Relaxed structures from a DFT study of interstitial Ni at the coherent twin boundary on (111) in Si (Fd-3m)

They can include metastable forms, forms that only their symmetry keeps from distorting, and reference structures, such as a clean host or a free molecule. Many lattices were held, and may come from another functional. Learned potentials proposed many of the starting structures, and made any amorphous part.

A periodic cell with the fault and a point defect at one site (1 Ni and 288 Si atoms), relaxed in r2SCAN:
289
Lattice="11.54 -6.6626 0 0 13.3252 0 0 0 37.7229" pbc="T T T"
Si 5.761 -3.326 2.324
Si 9.618 -3.329 2.331
Si 0.004 -0.003 2.331
Si 3.848 -0.001 2.341
Si 7.694 -0.001 2.341
Si 1.935 3.336 2.324
Si 5.771 3.33 2.341
Si 9.618 3.318 2.324
Si 0.002 6.662 2.341
Si 3.847 6.662 2.341
Si 7.691 6.66 2.331
Si 1.924 9.992 2.341
Si 7.683 -4.436 3.095
Si 1.925 -1.112 3.125
Si 5.771 -1.112 3.126
Si 9.618 -1.111 3.125
Si 0.013 2.227 3.095
Si 3.848 2.22 3.126
Si 7.695 2.22 3.126
Si 9.618 5.538 3.095
Si 1.924 5.551 3.126
Si 5.771 5.551 3.125
Si 0.001 8.883 3.126
Si 3.848 8.883 3.126
Si 7.667 -4.428 5.442
Si 0.027 2.235 5.442
Si 9.617 5.519 5.442
Si 1.924 -1.112 5.481
Si 5.772 -1.113 5.484
Si 9.617 -1.112 5.481
Si 3.845 2.219 5.484
Si 7.694 2.221 5.484
Si 1.922 5.55 5.484
Si 5.771 5.551 5.481
Si 0.001 8.884 5.484
Si 3.849 8.881 5.484
Si 9.617 -5.554 6.09
Si 3.847 -2.222 6.267
Si 7.697 -2.223 6.272
Si 11.538 -2.223 6.272
Si 1.922 1.107 6.272
Si 5.771 1.109 6.267
Si 9.617 1.109 6.267
Si 3.848 4.441 6.267
Si 7.693 4.443 6.272
Si 1.924 7.772 6.267
Si 5.773 7.769 6.272
Si 0.002 11.106 6.272
Si 9.616 -5.553 8.378
Si 7.699 -2.239 8.631
Si 11.534 -2.239 8.631
Si 1.906 1.112 8.631
Si 5.77 1.109 8.621
Si 9.617 1.103 8.62
Si 3.852 4.443 8.62
Si 7.705 4.453 8.631
Si 11.529 4.453 8.631
Si 1.923 7.771 8.621
Si 5.787 7.775 8.631
Si 3.842 11.106 8.62
Si 9.617 -3.392 9.381
Si 5.765 -3.33 9.409
Si 3.839 0.003 9.407
Si 7.694 -0.01 9.407
Si 1.929 3.333 9.408
Si 5.778 3.334 9.407
Si 9.617 3.324 9.408
Si 0 6.652 9.407
Si 3.855 6.665 9.407
Si 7.744 6.69 9.381
Si 11.488 6.691 9.381
Si 1.916 9.997 9.407
Ni 9.617 7.761 10.594
Si 9.617 -3.392 11.808
Si 5.765 -3.33 11.78
Si 3.839 0.003 11.781
Si 7.694 -0.01 11.781
Si 1.928 3.332 11.78
Si 5.778 3.334 11.781
Si 9.617 3.324 11.78
Si 0 6.652 11.781
Si 3.855 6.665 11.781
Si 7.744 6.69 11.808
Si 11.489 6.69 11.808
Si 1.916 9.997 11.781
Si 7.699 -2.238 12.557
Si 11.534 -2.239 12.558
Si 1.906 1.112 12.557
Si 5.77 1.109 12.568
Si 9.617 1.103 12.568
Si 3.852 4.443 12.568
Si 7.705 4.453 12.558
Si 11.529 4.453 12.558
Si 1.923 7.771 12.568
Si 5.787 7.774 12.557
Si 3.842 11.106 12.568
Si 9.616 -5.553 12.811
Si 3.847 -2.222 14.921
Si 7.697 -2.223 14.917
Si 11.538 -2.223 14.917
Si 1.922 1.107 14.917
Si 5.771 1.109 14.922
Si 9.617 1.109 14.921
Si 3.848 4.44 14.921
Si 7.693 4.443 14.917
Si 1.924 7.772 14.922
Si 5.773 7.769 14.917
Si 0.002 11.106 14.917
Si 9.618 -5.554 15.099
Si 7.667 -4.428 15.747
Si 1.924 -1.112 15.707
Si 5.772 -1.113 15.704
Si 9.617 -1.112 15.707
Si 0.028 2.235 15.747
Si 3.846 2.219 15.704
Si 7.694 2.221 15.705
Si 1.922 5.55 15.704
Si 9.618 5.52 15.747
Si 5.771 5.551 15.707
Si 0.001 8.884 15.705
Si 3.849 8.881 15.704
Si 7.683 -4.436 18.094
Si 1.925 -1.112 18.063
Si 5.771 -1.112 18.062
Si 9.618 -1.111 18.063
Si 0.013 2.227 18.094
Si 3.848 2.22 18.062
Si 7.695 2.22 18.062
Si 9.618 5.538 18.094
Si 1.924 5.551 18.062
Si 5.771 5.551 18.063
Si 0.001 8.883 18.062
Si 3.848 8.883 18.062
Si 3.848 -0.001 18.848
Si 7.694 -0.001 18.848
Si 5.771 3.33 18.848
Si 0.002 6.662 18.848
Si 3.847 6.662 18.848
Si 1.924 9.992 18.848
Si 5.761 -3.326 18.865
Si 9.618 -3.329 18.857
Si 0.004 -0.003 18.857
Si 1.935 3.336 18.864
Si 9.618 3.318 18.864
Si 7.691 6.66 18.857
Si 5.766 -3.329 21.216
Si 9.618 -3.33 21.21
Si 0.003 -0.001 21.211
Si 3.848 0 21.204
Si 7.694 -0.001 21.204
Si 1.93 3.334 21.216
Si 5.772 3.331 21.204
Si 9.618 3.325 21.216
Si 0.002 6.662 21.204
Si 3.848 6.662 21.204
Si 7.693 6.661 21.21
Si 1.924 9.993 21.204
Si 9.618 -5.553 21.991
Si 3.843 -2.219 21.995
Si 7.693 -2.22 21.992
Si 1.926 1.11 21.992
Si 5.771 1.11 21.989
Si 9.618 1.105 21.995
Si 0.002 4.443 21.992
Si 3.852 4.444 21.995
Si 7.694 4.439 21.992
Si 1.925 7.773 21.989
Si 5.769 7.773 21.992
Si 0.002 11.102 21.992
Si 9.618 -5.552 24.346
Si 3.846 -2.22 24.348
Si 7.695 -2.22 24.347
Si 1.926 1.11 24.347
Si 5.772 1.11 24.344
Si 9.618 1.108 24.348
Si 0.002 4.442 24.346
Si 3.851 4.443 24.348
Si 7.694 4.441 24.347
Si 1.925 7.773 24.344
Si 5.771 7.773 24.347
Si 0.002 11.103 24.347
Si 7.694 -4.442 25.129
Si 1.924 -1.11 25.132
Si 5.771 -1.11 25.129
Si 9.618 -1.112 25.132
Si 0.002 2.221 25.128
Si 3.849 2.221 25.129
Si 7.695 2.22 25.129
Si 1.926 5.552 25.129
Si 5.773 5.553 25.132
Si 9.618 5.551 25.129
Si 0.002 8.882 25.129
Si 3.847 8.884 25.129
Si 7.695 -4.442 27.481
Si 1.925 -1.11 27.483
Si 5.772 -1.11 27.482
Si 9.619 -1.111 27.483
Si 0.002 2.221 27.481
Si 3.849 2.221 27.482
Si 7.695 2.221 27.482
Si 1.926 5.552 27.482
Si 5.773 5.553 27.483
Si 9.619 5.552 27.481
Si 0.002 8.883 27.482
Si 3.848 8.884 27.482
Si 5.772 -3.331 28.269
Si 9.618 -3.332 28.269
Si 0.001 0 28.269
Si 3.848 0 28.269
Si 7.695 0 28.269
Si 1.925 3.331 28.269
Si 5.772 3.331 28.269
Si 9.618 3.331 28.269
Si 0.002 6.662 28.269
Si 3.849 6.663 28.269
Si 7.696 6.663 28.269
Si 1.925 9.994 28.269
Si 5.772 -3.331 30.643
Si 9.618 -3.332 30.642
Si 0.001 0 30.642
Si 3.848 0 30.642
Si 7.695 0 30.642
Si 1.925 3.331 30.642
Si 5.772 3.331 30.642
Si 9.618 3.331 30.642
Si 0.002 6.662 30.642
Si 3.848 6.663 30.642
Si 7.696 6.663 30.642
Si 1.925 9.994 30.642
Si 7.695 -4.442 31.43
Si 1.925 -1.11 31.428
Si 5.772 -1.11 31.429
Si 9.618 -1.111 31.428
Si 0.002 2.221 31.43
Si 3.849 2.221 31.429
Si 7.695 2.221 31.429
Si 1.926 5.552 31.429
Si 5.773 5.553 31.428
Si 9.619 5.552 31.43
Si 0.002 8.883 31.429
Si 3.848 8.884 31.429
Si 7.694 -4.442 33.783
Si 1.924 -1.11 33.779
Si 5.771 -1.11 33.782
Si 9.618 -1.112 33.779
Si 0.002 2.221 33.783
Si 3.849 2.221 33.782
Si 7.695 2.22 33.782
Si 1.926 5.552 33.782
Si 5.773 5.553 33.779
Si 9.618 5.551 33.783
Si 0.002 8.882 33.782
Si 3.847 8.884 33.782
Si 9.618 -5.552 34.565
Si 3.846 -2.22 34.563
Si 7.695 -2.22 34.565
Si 1.926 1.11 34.565
Si 5.772 1.11 34.567
Si 9.618 1.107 34.563
Si 0.002 4.442 34.565
Si 3.851 4.443 34.563
Si 7.694 4.441 34.565
Si 1.925 7.773 34.567
Si 5.771 7.773 34.565
Si 0.002 11.103 34.565
Si 9.618 -5.553 36.92
Si 3.844 -2.219 36.916
Si 7.693 -2.22 36.919
Si 1.927 1.11 36.919
Si 5.771 1.11 36.922
Si 9.618 1.105 36.916
Si 0.003 4.442 36.919
Si 3.852 4.443 36.916
Si 7.694 4.439 36.919
Si 1.925 7.772 36.922
Si 5.769 7.773 36.919
Si 0.002 11.102 36.919
Si 5.766 -3.329 37.696
Si 9.618 -3.33 37.701
Si 0.003 -0.002 37.701
Si 3.848 0 37.707
Si 7.695 -0.001 37.707
Si 1.93 3.334 37.696
Si 5.772 3.33 37.707
Si 9.618 3.325 37.696
Si 0.002 6.662 37.707
Si 3.848 6.662 37.707
Si 7.693 6.661 37.701
Si 1.925 9.993 37.707

A periodic cell with the fault and a point defect at one site (1 Ni and 288 Si atoms), relaxed in r2SCAN:
289
Lattice="11.54 -6.6626 0 0 13.3252 0 0 0 37.7229" pbc="T T T"
Si 5.77 -3.332 2.345
Si 9.615 -3.331 2.346
Si -0.001 0 2.343
Si 3.845 0 2.343
Si 7.694 0 2.345
Si 11.539 0.002 2.345
Si 1.922 3.331 2.342
Si 5.769 3.332 2.346
Si 9.614 3.33 2.345
Si 3.846 6.664 2.345
Si 7.691 6.662 2.344
Si 1.922 9.994 2.346
Si 7.693 -4.442 3.13
Si 1.922 -1.11 3.128
Si 5.769 -1.11 3.127
Si 9.617 -1.11 3.13
Si -0.001 2.221 3.128
Si 3.845 2.221 3.128
Si 7.692 2.22 3.13
Si 11.539 2.222 3.13
Si 1.923 5.553 3.127
Si 5.768 5.553 3.13
Si 9.616 5.552 3.127
Si 3.846 8.884 3.13
Si 7.692 -4.442 5.484
Si 1.922 -1.11 5.483
Si 5.769 -1.11 5.482
Si 9.616 -1.11 5.484
Si -0.001 2.221 5.483
Si 3.845 2.221 5.483
Si 7.692 2.221 5.484
Si 11.538 2.221 5.484
Si 1.922 5.552 5.482
Si 5.768 5.552 5.484
Si 9.615 5.552 5.482
Si 3.846 8.884 5.484
Si 9.616 -5.552 6.267
Si 3.846 -2.22 6.267
Si 7.692 -2.221 6.267
Si 1.922 1.111 6.267
Si 5.769 1.11 6.267
Si 9.616 1.111 6.268
Si -0.001 4.442 6.267
Si 3.845 4.442 6.267
Si 7.692 4.442 6.266
Si 11.539 4.443 6.267
Si 1.922 7.773 6.266
Si 5.769 7.773 6.268
Si 9.615 -5.552 8.619
Si 3.845 -2.22 8.619
Si 7.692 -2.22 8.619
Si 11.539 -2.22 8.619
Si 1.922 1.111 8.619
Si 5.768 1.111 8.619
Si 9.615 1.111 8.62
Si 3.845 4.442 8.619
Si 7.692 4.442 8.619
Si 11.538 4.442 8.619
Si 1.922 7.773 8.619
Si 5.768 7.774 8.62
Si 11.539 -6.662 9.407
Si 5.769 -3.331 9.407
Si 9.615 -3.331 9.406
Si 3.845 0.001 9.407
Si 7.692 0 9.407
Si 11.539 0 9.407
Si 1.922 3.332 9.407
Si 5.769 3.332 9.406
Si 9.615 3.332 9.407
Si 3.845 6.663 9.407
Si 7.692 6.663 9.407
Si 1.922 9.995 9.406
Si 11.539 -6.662 11.78
Si 5.769 -3.33 11.78
Si 9.615 -3.33 11.78
Si 3.845 0.001 11.78
Si 7.692 0.001 11.78
Si 11.539 0.001 11.78
Si 1.922 3.332 11.78
Si 5.769 3.332 11.78
Si 9.615 3.332 11.78
Si 3.845 6.664 11.78
Si 7.692 6.664 11.78
Si 1.922 9.995 11.779
Si 9.615 -5.551 12.567
Si 3.845 -2.22 12.567
Si 7.692 -2.22 12.567
Si 11.538 -2.22 12.567
Si 1.922 1.111 12.567
Si 5.768 1.111 12.567
Si 9.615 1.111 12.567
Si 3.845 4.443 12.567
Si 7.692 4.443 12.567
Si 11.538 4.442 12.567
Si 1.922 7.774 12.567
Si 5.768 7.774 12.567
Si 9.615 -5.551 14.92
Si 3.845 -2.219 14.92
Si 7.692 -2.219 14.92
Si 11.539 -2.219 14.92
Si 1.922 1.112 14.919
Si 5.769 1.112 14.92
Si 9.615 1.112 14.92
Si 3.845 4.443 14.92
Si 7.692 4.443 14.92
Si 11.539 4.443 14.92
Si 1.922 7.775 14.92
Si 5.769 7.775 14.92
Si 7.692 -4.44 15.703
Si 11.539 -4.44 15.703
Si 1.922 -1.109 15.703
Si 5.768 -1.109 15.703
Si 9.615 -1.109 15.703
Si 3.845 2.222 15.703
Si 7.692 2.222 15.703
Si 11.538 2.222 15.703
Si 1.922 5.554 15.703
Si 5.768 5.554 15.703
Si 9.615 5.554 15.703
Si 3.845 8.885 15.703
Si 7.692 -4.44 18.058
Si 1.922 -1.108 18.057
Si 5.769 -1.109 18.058
Si 9.615 -1.108 18.058
Si -0.001 2.223 18.057
Si 3.845 2.223 18.057
Si 7.692 2.223 18.058
Si 11.538 2.223 18.058
Si 1.922 5.554 18.058
Si 5.768 5.554 18.058
Si 9.615 5.554 18.058
Si 3.845 8.886 18.058
Si 11.538 -6.661 18.842
Si 5.769 -3.329 18.842
Si 9.616 -3.33 18.84
Si 3.845 0.002 18.842
Si 7.692 0.002 18.842
Si 11.538 0.002 18.842
Si 1.922 3.333 18.842
Si 5.768 3.333 18.841
Si 9.615 3.333 18.842
Si 3.845 6.665 18.842
Si 7.692 6.664 18.842
Si 1.922 9.996 18.84
Si 11.538 -6.661 21.197
Si 5.769 -3.329 21.197
Si 9.617 -3.33 21.195
Si 3.846 0.002 21.197
Si 7.692 0.002 21.197
Si 1.922 3.334 21.197
Si 5.767 3.333 21.195
Si 9.615 3.333 21.197
Si -0.001 6.665 21.197
Si 3.845 6.665 21.197
Si 7.692 6.664 21.197
Si 1.922 9.997 21.195
Si 9.615 -5.55 21.981
Si 3.845 -2.219 21.981
Si 7.694 -2.22 21.979
Si 11.538 -2.219 21.981
Si 1.922 1.112 21.981
Si 5.769 1.112 21.981
Si 9.615 1.112 21.981
Si 3.846 4.444 21.981
Si 7.69 4.442 21.979
Si 11.539 4.443 21.981
Si 1.922 7.778 21.979
Si 5.769 7.775 21.981
Si 9.615 -5.55 24.336
Si 3.846 -2.219 24.336
Si 7.697 -2.221 24.333
Si 1.922 1.112 24.335
Si 5.77 1.112 24.336
Si 9.616 1.112 24.336
Si -0.001 4.444 24.336
Si 3.846 4.444 24.336
Si 7.688 4.441 24.333
Si 11.539 4.443 24.336
Si 1.922 7.78 24.333
Si 5.769 7.775 24.336
Si 7.691 -4.441 25.122
Si 1.922 -1.108 25.12
Si 5.774 -1.111 25.112
Si 9.616 -1.107 25.122
Si 0 2.223 25.12
Si 3.845 2.222 25.12
Si 7.693 2.222 25.122
Si 11.537 2.223 25.122
Si 1.922 5.56 25.112
Si 5.768 5.555 25.122
Si 9.61 5.551 25.111
Si 3.847 8.886 25.122
Si 1.923 -1.106 27.472
Si 5.779 -1.114 27.461
Si 9.617 -1.106 27.476
Si 0.002 2.221 27.472
Si 3.844 2.221 27.472
Si 7.694 2.22 27.476
Si 11.536 2.223 27.476
Si 9.605 5.548 27.461
Si 1.922 5.566 27.462
Si 5.768 5.557 27.476
Si 3.849 8.885 27.476
Si 7.691 8.883 27.476
Si 3.858 -0.005 28.247
Si 1.922 3.347 28.247
Si 11.527 6.657 28.246
Si 5.77 -3.328 28.267
Si 9.617 -3.33 28.252
Si 7.692 0 28.267
Si 5.768 3.332 28.251
Si 9.614 3.334 28.267
Si 0.001 6.665 28.267
Si 3.844 6.665 28.267
Si 7.693 6.662 28.267
Si 1.923 9.997 28.252
Si 5.77 -3.33 30.643
Si 9.615 -3.33 30.621
Si 3.896 -0.028 30.613
Si 7.695 0.001 30.643
Si 5.769 3.333 30.62
Si 9.614 3.332 30.643
Si 1.922 3.39 30.613
Si 11.49 6.635 30.612
Si 0 6.665 30.643
Si 3.847 6.666 30.643
Si 7.691 6.663 30.643
Si 1.922 9.994 30.621
Ni 1.921 1.111 30.855
Si 7.697 -4.44 31.426
Si 9.619 -1.114 31.427
Si 7.688 2.223 31.426
Si 5.767 5.549 31.426
Si 0.001 8.888 31.427
Si 3.843 8.89 31.427
Si 11.51 -4.423 31.453
Si 5.786 -1.117 31.454
Si 3.874 2.239 31.453
Si 9.601 5.545 31.453
Si 1.924 5.572 31.454
Si 1.923 12.183 31.454
Si 7.692 -4.44 33.782
Si 11.53 -4.436 33.801
Si 5.767 -1.109 33.803
Si 9.615 -1.11 33.782
Si 3.855 2.227 33.801
Si 7.692 2.222 33.782
Si 1.923 5.551 33.803
Si 5.77 5.553 33.782
Si 9.618 5.554 33.803
Si 0 8.884 33.782
Si 3.845 8.884 33.782
Si 1.922 12.205 33.801
Si 9.611 -5.549 34.581
Si 7.695 -2.221 34.572
Si 11.534 -2.217 34.581
Si 1.923 1.111 34.562
Si 5.774 1.114 34.581
Si 9.616 1.111 34.565
Si 3.851 4.446 34.581
Si 7.69 4.441 34.571
Si 1.923 7.776 34.571
Si 5.769 7.774 34.565
Si -0.001 11.099 34.581
Si 3.846 11.099 34.581
Si 3.848 -2.223 36.933
Si 7.694 -2.221 36.927
Si 11.538 -2.217 36.933
Si 1.922 1.111 36.92
Si 5.772 1.11 36.933
Si 9.616 1.111 36.923
Si 3.847 4.445 36.933
Si 7.691 4.441 36.927
Si 11.537 4.44 36.933
Si 1.922 7.775 36.927
Si 5.769 7.773 36.923
Si 9.613 7.773 36.933
Si 5.772 -3.333 37.713
Si 9.616 -3.331 37.715
Si 0 0.001 37.71
Si 3.845 0.001 37.71
Si 7.695 -0.001 37.713
Si 11.539 0.003 37.713
Si 1.923 3.331 37.71
Si 5.769 3.332 37.715
Si 9.614 3.33 37.713
Si 3.846 6.666 37.713
Si 7.69 6.662 37.713
Si 1.923 9.994 37.714

A periodic cell with the fault and a point defect at one site (1 Ni and 288 Si atoms), relaxed in r2SCAN:
289
Lattice="11.54 -6.6626 0 0 13.3252 0 0 0 37.7229" pbc="T T T"
Si 11.523 -6.651 2.331
Si 5.771 -3.33 2.338
Si 9.613 -3.326 2.334
Si 3.848 0.005 2.335
Si 7.692 0.003 2.336
Si 1.926 3.332 2.341
Si 5.769 3.334 2.339
Si 9.619 3.332 2.341
Si -0.001 6.665 2.339
Si 3.845 6.665 2.336
Si 7.689 6.666 2.334
Si 1.921 9.993 2.335
Si 7.694 -4.44 3.124
Si 11.535 -4.431 3.119
Si 1.91 -1.1 3.089
Si 5.77 -1.109 3.122
Si 9.615 -1.107 3.121
Si 3.849 2.222 3.13
Si 7.694 2.223 3.124
Si 1.923 5.554 3.123
Si 5.768 5.555 3.121
Si 9.607 5.554 3.119
Si 0.002 8.884 3.131
Si 3.848 8.886 3.122
Si 1.962 -1.131 5.422
Si 7.703 -4.445 5.48
Si 11.538 -4.432 5.472
Si 5.788 -1.114 5.477
Si 9.62 -1.104 5.476
Si 3.862 2.207 5.489
Si 7.702 2.221 5.479
Si 1.929 5.548 5.479
Si 5.768 5.549 5.476
Si 9.609 5.552 5.472
Si 0.022 8.88 5.489
Si 3.861 8.873 5.477
Si 1.922 1.13 6.248
Si 11.524 4.437 6.249
Si 9.626 -5.555 6.265
Si 3.869 -2.232 6.251
Si 7.705 -2.224 6.263
Si 5.786 1.103 6.269
Si 9.628 1.116 6.263
Si -0.001 4.449 6.258
Si 3.85 4.433 6.263
Si 7.689 4.443 6.258
Si 1.94 7.767 6.269
Si 5.781 7.768 6.263
Ni 1.248 -0.718 7.555
Si 9.607 -5.545 8.62
Si 3.829 -2.208 8.612
Si 7.687 -2.217 8.617
Si 11.522 -2.21 8.611
Si 5.787 1.111 8.622
Si 9.619 1.113 8.616
Si 3.848 4.442 8.616
Si 7.676 4.455 8.611
Si 1.933 7.761 8.622
Si 5.765 7.78 8.617
Si 1.959 1.158 8.654
Si 11.518 4.39 8.654
Si 11.52 -6.649 9.416
Si 5.76 -3.323 9.403
Si 9.607 -3.327 9.406
Si 3.867 0.011 9.423
Si 7.703 -0.001 9.41
Si 5.767 3.33 9.409
Si 9.581 3.33 9.411
Si 1.908 3.366 9.411
Si 0.001 6.669 9.409
Si 3.854 6.658 9.41
Si 7.686 6.672 9.406
Si 1.926 9.974 9.423
Si 5.777 -3.333 11.779
Si 9.625 -3.336 11.779
Si 0.028 -0.014 11.78
Si 3.862 -0.004 11.795
Si 7.704 -0.004 11.783
Si 1.927 3.332 11.785
Si 5.776 3.328 11.783
Si 9.62 3.331 11.785
Si 0.008 6.662 11.783
Si 3.858 6.659 11.783
Si 7.703 6.661 11.779
Si 1.936 9.986 11.795
Si 9.635 -5.561 12.558
Si 3.858 -2.225 12.577
Si 7.701 -2.226 12.569
Si 1.937 1.109 12.573
Si 5.784 1.108 12.575
Si 9.624 1.109 12.572
Si 0.004 4.441 12.572
Si 3.853 4.439 12.572
Si 7.698 4.442 12.572
Si 1.934 7.766 12.575
Si 5.78 7.772 12.569
Si 0.01 11.096 12.572
Si 9.628 -5.556 14.915
Si 3.854 -2.223 14.928
Si 7.7 -2.224 14.923
Si 1.933 1.111 14.925
Si 5.78 1.109 14.927
Si 9.624 1.109 14.925
Si 0.005 4.44 14.925
Si 3.854 4.439 14.925
Si 7.699 4.441 14.925
Si 1.932 7.768 14.927
Si 5.778 7.772 14.923
Si 0.007 11.099 14.925
Si 7.704 -4.446 15.704
Si 1.929 -1.112 15.707
Si 5.778 -1.112 15.709
Si 9.622 -1.112 15.708
Si 0.007 2.219 15.706
Si 3.856 2.219 15.71
Si 7.702 2.221 15.71
Si 1.93 5.548 15.71
Si 5.776 5.552 15.708
Si 9.624 5.55 15.706
Si 0.008 8.88 15.71
Si 3.854 8.881 15.709
Si 7.702 -4.444 18.06
Si 1.93 -1.112 18.062
Si 5.777 -1.112 18.064
Si 9.623 -1.112 18.063
Si 0.007 2.219 18.062
Si 3.855 2.219 18.065
Si 7.701 2.22 18.065
Si 1.93 5.55 18.064
Si 5.776 5.551 18.063
Si 9.624 5.551 18.062
Si 0.007 8.881 18.065
Si 3.854 8.881 18.064
Si 5.778 -3.334 18.846
Si 9.623 -3.333 18.847
Si 0.006 -0.001 18.847
Si 3.853 -0.002 18.848
Si 7.7 -0.001 18.849
Si 1.93 3.329 18.848
Si 5.777 3.331 18.848
Si 9.624 3.33 18.848
Si 0.006 6.66 18.848
Si 3.853 6.661 18.848
Si 7.7 6.661 18.847
Si 1.93 9.993 18.848
Si 5.776 -3.333 21.202
Si 9.622 -3.333 21.202
Si 0.006 -0.001 21.203
Si 3.852 -0.001 21.203
Si 7.699 -0.001 21.203
Si 1.929 3.33 21.203
Si 5.776 3.331 21.203
Si 9.623 3.331 21.203
Si 0.005 6.661 21.203
Si 3.852 6.661 21.203
Si 7.699 6.662 21.202
Si 1.929 9.993 21.203
Si 9.622 -5.553 21.987
Si 3.853 -2.222 21.987
Si 7.699 -2.222 21.987
Si 1.929 1.109 21.988
Si 5.775 1.109 21.987
Si 9.622 1.11 21.988
Si 0.005 4.44 21.988
Si 3.852 4.44 21.988
Si 7.699 4.441 21.988
Si 1.929 7.772 21.987
Si 5.775 7.772 21.987
Si 0.006 11.103 21.988
Si 9.621 -5.553 24.342
Si 3.852 -2.222 24.342
Si 7.698 -2.222 24.342
Si 1.928 1.11 24.342
Si 5.775 1.11 24.342
Si 9.622 1.11 24.342
Si 0.005 4.441 24.343
Si 3.851 4.441 24.342
Si 7.698 4.441 24.343
Si 1.928 7.772 24.342
Si 5.775 7.772 24.342
Si 0.005 11.104 24.342
Si 7.698 -4.442 25.127
Si 1.928 -1.111 25.126
Si 5.775 -1.111 25.126
Si 9.621 -1.111 25.126
Si 0.004 2.22 25.127
Si 3.851 2.22 25.127
Si 7.698 2.22 25.126
Si 1.928 5.552 25.126
Si 5.774 5.551 25.126
Si 9.621 5.552 25.127
Si 0.005 8.883 25.127
Si 3.851 8.883 25.126
Si 7.697 -4.442 27.479
Si 1.927 -1.11 27.479
Si 5.774 -1.11 27.479
Si 9.621 -1.11 27.479
Si 0.004 2.221 27.479
Si 3.851 2.221 27.479
Si 7.697 2.221 27.479
Si 1.927 5.552 27.479
Si 5.774 5.552 27.479
Si 9.621 5.552 27.479
Si 0.004 8.883 27.479
Si 3.85 8.883 27.479
Si 5.773 -3.331 28.267
Si 9.62 -3.331 28.267
Si 0.004 0 28.268
Si 3.85 0 28.267
Si 7.697 0 28.267
Si 1.927 3.331 28.267
Si 5.774 3.331 28.267
Si 9.62 3.331 28.267
Si 0.004 6.663 28.267
Si 3.85 6.662 28.267
Si 7.697 6.663 28.267
Si 1.927 9.994 28.267
Si 5.772 -3.331 30.64
Si 9.619 -3.331 30.641
Si 0.002 0.001 30.641
Si 3.849 0.001 30.64
Si 7.696 0.001 30.641
Si 1.926 3.332 30.64
Si 5.772 3.332 30.641
Si 9.619 3.332 30.64
Si 0.002 6.663 30.641
Si 3.849 6.663 30.641
Si 7.696 6.663 30.641
Si 1.925 9.995 30.64
Si 7.695 -4.441 31.427
Si 1.926 -1.11 31.429
Si 5.772 -1.109 31.428
Si 9.619 -1.11 31.429
Si 0.003 2.222 31.428
Si 3.849 2.222 31.428
Si 7.696 2.222 31.428
Si 1.926 5.553 31.428
Si 5.773 5.553 31.429
Si 9.619 5.553 31.428
Si 0.002 8.884 31.428
Si 3.849 8.884 31.427
Si 7.694 -4.44 33.78
Si 1.925 -1.109 33.782
Si 5.771 -1.109 33.78
Si 9.619 -1.109 33.782
Si 0.002 2.222 33.781
Si 3.848 2.222 33.781
Si 7.695 2.222 33.781
Si 1.925 5.553 33.781
Si 5.772 5.553 33.782
Si 9.618 5.553 33.781
Si 0.001 8.885 33.781
Si 3.848 8.885 33.78
Si 9.617 -5.55 34.563
Si 3.848 -2.22 34.565
Si 7.694 -2.219 34.564
Si 1.925 1.112 34.565
Si 5.772 1.112 34.564
Si 9.619 1.112 34.565
Si 0.002 4.443 34.566
Si 3.848 4.443 34.565
Si 7.695 4.443 34.566
Si 1.925 7.774 34.564
Si 5.771 7.775 34.564
Si 0.001 11.105 34.565
Si 9.615 -5.549 36.917
Si 3.848 -2.22 36.92
Si 7.693 -2.218 36.918
Si 1.924 1.112 36.921
Si 5.772 1.113 36.918
Si 9.618 1.112 36.921
Si 0.002 4.443 36.922
Si 3.848 4.443 36.921
Si 7.695 4.443 36.922
Si 1.924 7.773 36.918
Si 5.769 7.775 36.918
Si 0.001 11.106 36.921
Si 11.538 -6.659 37.7
Si 5.771 -3.33 37.705
Si 9.616 -3.328 37.702
Si 3.849 0.002 37.702
Si 7.694 0.002 37.704
Si 1.926 3.333 37.708
Si 5.771 3.333 37.706
Si 9.619 3.332 37.708
Si 0.001 6.664 37.706
Si 3.847 6.664 37.704
Si 7.692 6.665 37.702
Si 1.925 9.994 37.702
